Relaxed structures: ZnSe0.25Te0.75/MgSe on ZnSe0.25Te0.75(001)

Each layer is strained to the substrate's lattice, and an alloy is one quasirandom cell.

A superlattice of the two layers (Mg24Se30Te18Zn24), relaxed in r2SCAN:
96
Lattice="8.4527 0 0 0 8.4527 0 0 0 35.5623" pbc="T T T"
Zn 0.006 4.231 0.633
Zn 4.215 4.207 0.686
Zn 0.089 8.447 0.729
Zn 4.137 0.018 0.782
Se 2.09 0.018 2.199
Te 6.362 0.011 2.203
Te 2.088 4.217 2.202
Te 6.36 4.21 2.194
Zn 2.099 6.439 3.622
Zn 2.024 2.027 3.677
Zn 6.344 6.337 3.715
Zn 6.445 2.108 3.768
Se 0.027 2.098 5.176
Te 4.213 2.099 5.163
Te 0.018 6.351 5.224
Te 4.201 6.351 5.211
Zn 0.014 4.109 6.649
Zn 4.226 0.025 6.74
Zn 0.002 0.115 6.663
Zn 4.214 4.198 6.723
Te 2.096 0.052 8.247
Te 6.358 0.052 8.244
Te 2.097 4.17 8.249
Te 6.356 4.172 8.245
Zn 2.105 6.338 9.701
Zn 6.353 6.349 9.716
Zn 2.114 2.11 9.88
Zn 6.333 2.098 9.893
Se 0.012 2.092 11.232
Se 4.21 2.09 11.239
Te 0.015 6.353 11.251
Te 4.216 6.355 11.25
Zn 0.002 4.116 12.638
Zn 0.085 0.103 12.712
Zn 4.137 0.112 12.741
Zn 4.222 4.109 12.655
Se 2.095 0.066 14.173
Te 6.352 0.057 14.181
Te 2.1 4.178 14.186
Te 6.351 4.167 14.187
Zn 2.098 6.448 15.55
Zn 6.338 6.343 15.644
Zn 2.034 2.027 15.713
Zn 6.432 2.104 15.809
Te 4.194 6.361 17.148
Se 0.029 2.093 17.199
Te 4.206 2.093 17.214
Te 0.019 6.36 17.154
Mg 0.002 0.098 18.814
Mg 0.021 4.128 18.773
Mg 4.206 4.243 18.903
Mg 4.225 8.437 18.945
Se 2.078 0.011 20.344
Se 6.375 0.012 20.336
Se 2.078 4.217 20.33
Se 6.374 4.217 20.289
Mg 2.108 2.118 21.811
Mg 6.346 2.127 21.794
Mg 2.086 6.337 21.788
Mg 6.369 6.329 21.771
Se 4.231 2.118 23.249
Se 4.232 6.338 23.214
Se 8.449 2.118 23.268
Se 8.449 6.338 23.27
Mg 0 0.002 24.723
Mg 0.001 4.227 24.729
Mg 4.227 4.237 24.703
Mg 4.228 8.445 24.699
Se 2.121 0 26.173
Se 6.334 0 26.171
Se 2.121 4.229 26.174
Se 6.334 4.229 26.171
Mg 2.116 2.116 27.639
Mg 6.338 2.115 27.632
Mg 2.115 6.339 27.64
Mg 6.34 6.34 27.633
Se 4.231 2.12 29.096
Se 8.45 2.12 29.096
Se 4.231 6.335 29.093
Se 8.449 6.335 29.094
Mg 4.232 0 30.545
Mg 4.24 4.228 30.565
Mg 8.44 4.23 30.571
Mg 8.449 8.451 30.551
Se 2.117 4.231 32.007
Se 2.118 8.449 31.992
Se 6.336 8.449 32.011
Se 6.335 4.231 32.057
Mg 2.117 2.109 33.447
Mg 6.334 2.092 33.493
Mg 2.13 6.344 33.463
Mg 6.324 6.363 33.508
Se 0.021 2.087 34.917
Se 4.203 2.086 34.936
Se 0.022 6.365 34.914
Se 4.204 6.364 34.973
